Relaxed point defects in Zr2AlFeMn2 (Cmcm)

Each is one defect in a periodic cell, named by the atoms that it adds and removes. Nearby atoms may have rearranged, and its site needn't be the most stable one. Unless it was free, the lattice is the bulk crystal's, which may come from another functional.

One Zr vacancy (Al8Fe8Mn16Zr15, net moment 1.1 μB), relaxed in r2SCAN:
47
Lattice="-2.6403 -4.4948 8.3342 2.6403 4.4948 8.3342 -5.2684 8.9823 0" pbc="T T T"
Al -2.655 4.515 0.045
Mn -1.329 0.721 2.141
Mn -3.966 5.26 2.135
Fe -5.299 7.389 2.132
Fe -2.711 2.917 2.172
Zr -0.034 2.996 3.676
Zr -2.632 7.482 3.732
Al -2.643 4.497 4.228
Al -5.262 8.986 4.205
Zr -2.621 1.504 4.691
Zr -5.271 5.979 4.694
Mn -1.375 -0.75 6.243
Fe 0.025 1.582 6.26
Mn -4.002 3.74 6.292
Mn -1.29 3.738 6.281
Mn 1.291 3.702 6.262
Fe -2.604 6.081 6.291
Mn -3.935 8.232 6.283
Mn -1.344 8.235 6.278
Zr -2.643 1.388 7.94
Zr -5.357 6.037 7.915
Zr -2.618 10.479 7.903
Zr 0.184 6.087 7.955
Al -2.629 4.499 8.347
Al -5.239 9.022 8.356
Al -2.63 13.435 8.36
Zr -5.274 2.996 8.809
Zr -0.011 3.02 8.806
Zr -2.633 7.487 8.804
Fe -2.627 2.892 10.399
Mn -3.967 5.251 10.412
Mn -1.258 5.253 10.425
Mn -3.971 0.808 10.505
Mn -1.281 0.759 10.473
Mn -6.54 5.18 10.462
Fe -5.202 7.426 10.45
Mn -3.893 9.744 10.454
Zr -0.024 2.993 12.024
Zr -2.632 7.493 12.055
Al -2.646 4.483 12.489
Al -5.257 8.947 12.525
Zr -2.618 1.452 13.021
Zr -5.268 5.982 12.981
Fe -0.05 1.574 14.539
Mn -1.333 3.751 14.558
Fe -2.61 6.072 14.606
Mn -3.946 8.214 14.614

One Mn vacancy (Al8Fe8Mn15Zr16, net moment 1 μB), relaxed in r2SCAN:
47
Lattice="-2.6403 -4.4948 8.3342 2.6403 4.4948 8.3342 -5.2684 8.9823 0" pbc="T T T"
Al -2.632 4.487 0.002
Mn -1.359 0.735 2.084
Fe -2.674 2.905 2.084
Mn -3.958 5.257 2.084
Fe -5.287 7.433 2.084
Zr -0.021 3.021 3.729
Zr -2.621 7.463 3.744
Al -5.248 8.998 4.147
Al -2.632 4.487 4.166
Zr -2.63 1.492 4.63
Zr -5.252 6.003 4.612
Mn -1.363 -0.751 6.244
Fe 0.049 1.583 6.221
Mn -3.989 3.726 6.24
Mn -1.303 3.723 6.244
Fe -2.625 6.073 6.247
Mn -3.935 8.24 6.23
Mn 1.277 3.744 6.257
Mn -1.349 8.221 6.261
Zr -5.236 5.984 7.796
Zr -2.619 1.482 7.867
Zr 0.01 5.987 7.871
Zr -2.612 10.498 7.889
Al 0.002 0.003 8.322
Al -2.64 4.489 8.324
Al -7.889 4.503 8.355
Zr -2.661 -1.474 8.773
Zr -5.261 2.968 8.758
Zr -0.022 3.009 8.793
Zr -2.656 7.498 8.797
Mn -3.917 0.747 10.418
Mn -1.331 0.742 10.418
Fe -2.681 2.902 10.418
Mn -3.986 5.227 10.418
Mn -1.3 5.251 10.418
Fe -5.257 7.421 10.418
Mn -3.909 9.741 10.418
Zr -0.022 3.009 12.042
Zr -2.656 7.498 12.039
Al 0.002 0.003 12.513
Al -2.64 4.489 12.512
Zr -2.619 1.482 12.969
Zr -5.236 5.984 13.04
Fe 0.049 1.583 14.614
Mn -1.303 3.723 14.591
Fe -2.625 6.073 14.589
Mn -3.935 8.24 14.605

One Fe vacancy (Al8Fe7Mn16Zr16, net moment 0.2 μB), relaxed in r2SCAN:
47
Lattice="-2.6403 -4.4948 8.3342 2.6403 4.4948 8.3342 -5.2684 8.9823 0" pbc="T T T"
Mn -1.342 0.748 2.084
Fe -2.656 2.929 2.084
Mn -3.957 5.269 2.084
Fe -5.317 7.4 2.084
Zr -0.012 3.012 3.712
Zr -2.692 7.501 3.753
Al -0.001 -0.002 4.168
Al -2.625 4.501 4.178
Zr -2.632 1.485 4.613
Zr -5.251 5.981 4.64
Fe 0.04 1.583 6.239
Mn -3.924 8.236 6.246
Mn -1.34 8.224 6.236
Mn -1.352 -0.762 6.251
Mn -3.98 3.729 6.266
Mn -1.298 3.732 6.271
Mn 1.289 3.733 6.251
Fe -2.608 6.085 6.253
Zr -2.603 1.465 7.77
Zr -5.257 5.995 7.863
Zr 0.008 5.98 7.888
Zr -2.611 10.475 7.862
Al -5.265 0.006 8.323
Al -2.639 4.497 8.322
Al 2.639 4.492 8.333
Al -5.263 8.987 8.319
Zr -5.332 3.006 8.748
Zr 0.02 2.979 8.745
Zr -2.652 -1.482 8.789
Zr -2.646 7.498 8.793
Mn -3.917 0.755 10.418
Mn -1.295 0.764 10.418
Mn -6.549 5.237 10.418
Mn -3.968 5.258 10.418
Mn -1.292 5.282 10.418
Fe -5.313 7.404 10.418
Mn -3.909 9.742 10.418
Zr -2.646 7.498 12.043
Zr 0.02 2.979 12.091
Al -2.639 4.497 12.513
Al -5.263 8.987 12.516
Zr -5.257 5.995 12.973
Zr -2.603 1.465 13.065
Fe 0.04 1.583 14.597
Mn -1.298 3.732 14.565
Fe -2.608 6.085 14.582
Mn -3.924 8.236 14.589

One Al vacancy (Al7Fe8Mn16Zr16), relaxed in r2SCAN:
47
Lattice="-2.6403 -4.4948 8.3342 2.6403 4.4948 8.3342 -5.2684 8.9823 0" pbc="T T T"
Al -2.634 4.492 0
Mn -1.302 0.727 1.988
Fe -5.307 7.398 2.042
Fe -2.654 2.901 2.076
Mn -3.973 5.247 2.088
Zr -0.007 2.998 3.703
Zr -2.642 7.483 3.698
Al -0.006 -0.008 4.152
Al -2.638 4.487 4.168
Zr -2.62 1.488 4.607
Zr -5.259 5.985 4.646
Mn -1.351 -0.773 6.246
Fe 0.045 1.591 6.239
Mn -1.292 3.74 6.248
Mn -3.934 8.231 6.248
Mn -3.996 3.735 6.257
Mn 1.303 3.77 6.306
Fe -2.605 6.078 6.252
Mn -1.352 8.234 6.25
Zr -2.627 1.493 7.856
Zr -5.213 6.01 7.865
Zr -0.014 6.006 7.857
Zr -2.618 10.437 7.865
Al 0 0 8.334
Al -2.634 4.491 8.334
Zr -2.65 -1.456 8.803
Zr -5.255 2.976 8.812
Zr -0.054 2.972 8.804
Zr -2.642 7.49 8.813
Mn -3.917 0.749 10.418
Mn -1.335 0.751 10.421
Fe -2.664 2.905 10.417
Mn -6.571 5.212 10.363
Mn -3.976 5.243 10.42
Mn -1.273 5.248 10.411
Fe -5.315 7.391 10.43
Mn -3.918 9.756 10.423
Zr -0.01 2.998 12.022
Zr -2.648 7.495 12.061
Al 0.006 0.009 12.517
Al -2.63 4.497 12.501
Zr -2.627 1.499 12.97
Zr -5.261 5.985 12.965
Fe 0.039 1.584 14.627
Mn -1.295 3.736 14.581
Fe -2.615 6.083 14.593
Mn -3.966 8.254 14.681
